Relaxed surfaces of Ga2TeGe (P-4m2)

Miller indices refer to the conventional cell with roughly a = 4.2 Å, c = 5.9 Å. A slab's termination, or an adsorbate's site, needn't be the most stable one. Unless it was free, the lattice is the bulk crystal's, which may come from another functional.

A (001) slab with Ga2 beyond the crystal's formula (10 Ga, 4 Ge and 4 Te atoms), relaxed in r2SCAN+rVV10:
18
Lattice="5.9454 0 0 0 5.9454 0 0 0 29.5253" pbc="T T F"
Te 3.216 2.608 8.786
Ga 5.096 0.717 9.526
Ga 1.414 1.548 10.48
Ga 4.27 4.406 10.493
Ge 5.845 3.035 11.771
Ge 2.764 5.921 11.771
Ga 4.338 1.469 12.96
Ga 1.38 4.43 13.103
Te 5.788 0 14.763
Te 2.912 2.973 14.763
Ga 1.38 1.516 16.422
Ga 4.338 4.476 16.565
Ge 2.764 0.025 17.754
Ge 5.845 2.911 17.755
Ga 4.27 1.54 19.032
Ga 1.414 4.398 19.046
Ga 5.096 5.228 20
Te 3.216 3.337 20.739

A (001) slab with Ga2Te2 beyond the crystal's formula (10 Ga, 4 Ge and 6 Te atoms), relaxed in r2SCAN+rVV10:
20
Lattice="5.9454 0 0 0 5.9454 0 0 0 29.5253" pbc="T T F"
Te 2.738 3.081 8.746
Te 0.002 5.827 8.749
Ga 5.416 2.556 8.879
Ga 1.489 1.443 10.518
Ga 4.297 4.576 10.506
Ge 5.811 2.961 11.748
Ge 2.883 0.019 11.893
Ga 1.359 4.449 12.998
Ga 4.365 1.511 13.069
Te 5.851 0 14.763
Te 2.831 2.973 14.763
Ga 1.359 1.496 16.528
Ga 4.365 4.435 16.456
Ge 2.883 5.926 17.633
Ge 5.811 2.984 17.778
Ga 4.297 1.369 19.019
Ga 1.489 4.502 19.007
Ga 5.416 3.389 20.646
Te 0.002 0.118 20.777
Te 2.738 2.864 20.779

A (001) slab with Ga2Te2 beyond the crystal's formula (10 Ga, 4 Ge and 6 Te atoms), relaxed in r2SCAN+rVV10:
20
Lattice="5.9454 0 0 0 5.9454 0 0 0 29.5253" pbc="T T F"
Te 2.724 3.097 8.758
Te 0.026 5.804 8.756
Ga 5.333 2.464 8.931
Ga 1.498 1.448 10.541
Ga 4.313 4.58 10.527
Ge 5.817 2.96 11.747
Ge 2.9 0.024 11.899
Ga 1.368 4.456 12.993
Ga 4.375 1.516 13.077
Te 5.86 0 14.763
Te 2.831 2.973 14.763
Ga 4.375 4.429 16.448
Ga 1.368 1.49 16.532
Ge 2.9 5.921 17.626
Ge 5.817 2.985 17.778
Ga 4.313 1.366 18.999
Ga 1.498 4.498 18.984
Ga 5.333 3.482 20.594
Te 0.026 0.142 20.769
Te 2.724 2.848 20.767

A (001) slab with Ga2Te beyond the crystal's formula (4 Ga, 1 Ge and 2 Te atoms), relaxed in r2SCAN+rVV10:
7
Lattice="4.2041 0 0 0 4.2041 0 0 0 23.6175" pbc="T T F"
Ga 2.402 1.802 7.855
Te 0.3 3.904 8.781
Ga 0.3 1.802 10.583
Ge 2.402 1.802 11.809
Ga 2.402 3.904 13.035
Te 0.3 3.904 14.836
Ga 2.402 1.802 15.763

A (001) slab (8 Ga, 4 Ge and 4 Te atoms), relaxed in r2SCAN+rVV10:
16
Lattice="5.9454 0 0 0 5.9454 0 0 0 26.0756" pbc="T T F"
Te 0 0 6.994
Ga 1.221 1.221 8.902
Ga 4.724 4.724 8.902
Ge 2.973 0 10.061
Ge 0 2.973 10.061
Ga 4.449 1.496 11.308
Ga 1.496 4.449 11.308
Te 0 0 13.038
Te 2.973 2.973 13.038
Ga 1.496 1.496 14.767
Ga 4.449 4.449 14.767
Ge 2.973 0 16.015
Ge 0 2.973 16.015
Ga 4.724 1.221 17.174
Ga 1.221 4.724 17.174
Te 0 0 19.082

A (001) slab with Te2 beyond the crystal's formula (8 Ga, 4 Ge and 6 Te atoms), relaxed in r2SCAN+rVV10:
18
Lattice="5.9454 0 0 0 5.9454 0 0 0 26.0756" pbc="T T F"
Te 2.506 3.45 7.161
Te 0.466 5.468 7.161
Ga 1.486 1.486 8.824
Ga 4.459 4.459 8.856
Ge 3.05 0.098 10.092
Ge 5.868 2.874 10.092
Ga 1.486 4.459 11.17
Ga 4.459 1.486 11.457
Te 2.973 3.06 13.038
Te 0 5.858 13.038
Ga 1.486 1.486 14.619
Ga 4.459 4.459 14.905
Ge 2.895 0.098 15.983
Ge 0.077 2.874 15.983
Ga 1.486 4.459 17.22
Ga 4.459 1.486 17.252
Te 3.439 3.45 18.914
Te 5.479 5.468 18.914
